Relaxed structures: P-3m1 Rb2PtC2(10-10) on P63mc ZnO(11-20)

1 cell of Rb2PtC2(10-10) on 1 of ZnO(11-20), with [0001] along [0001]; the film is strained by +4.6% and +0.2% in the plane and −2.3% along its normal. The learned potential PET-MAD placed the film on the substrate, for up to three pairs of terminations. DFT then relaxed up to 6 Å on each side of the interface, with the rest of the substrate held and the rest of the film rigid, and the same atoms of each slab alone.

The strained slab of P-3m1 Rb2PtC2(10-10) alone (10 C, 5 Pt and 10 Rb atoms), relaxed in r2SCAN+rVV10:
25
Lattice="5.2019 0 0 0 5.5981 0 0 0 34.56" pbc="T T F"
Rb 1.295 4.872 6.894
C 1.113 2.071 8.196
Pt 3.077 2.07 8.196
C 5.042 2.071 8.196
Rb 4.193 4.867 9.759
Rb 1.25 2.065 11.242
C 0.605 4.862 12.745
Pt 2.569 4.862 12.754
C 4.534 4.862 12.763
Rb 4.038 2.063 14.236
Rb 1.099 4.862 15.801
C 0.605 2.062 17.274
Pt 2.569 2.063 17.283
C 4.534 2.063 17.292
Rb 4.038 4.862 18.764
Rb 1.099 2.062 20.33
C 0.605 4.862 21.803
Pt 2.569 4.862 21.812
C 4.534 4.862 21.82
Rb 3.866 2.064 23.281
Rb 0.936 4.856 24.77
C 0.041 2.054 26.298
Pt 2.007 2.05 26.308
C 3.975 2.055 26.296
Rb 3.863 4.859 27.629
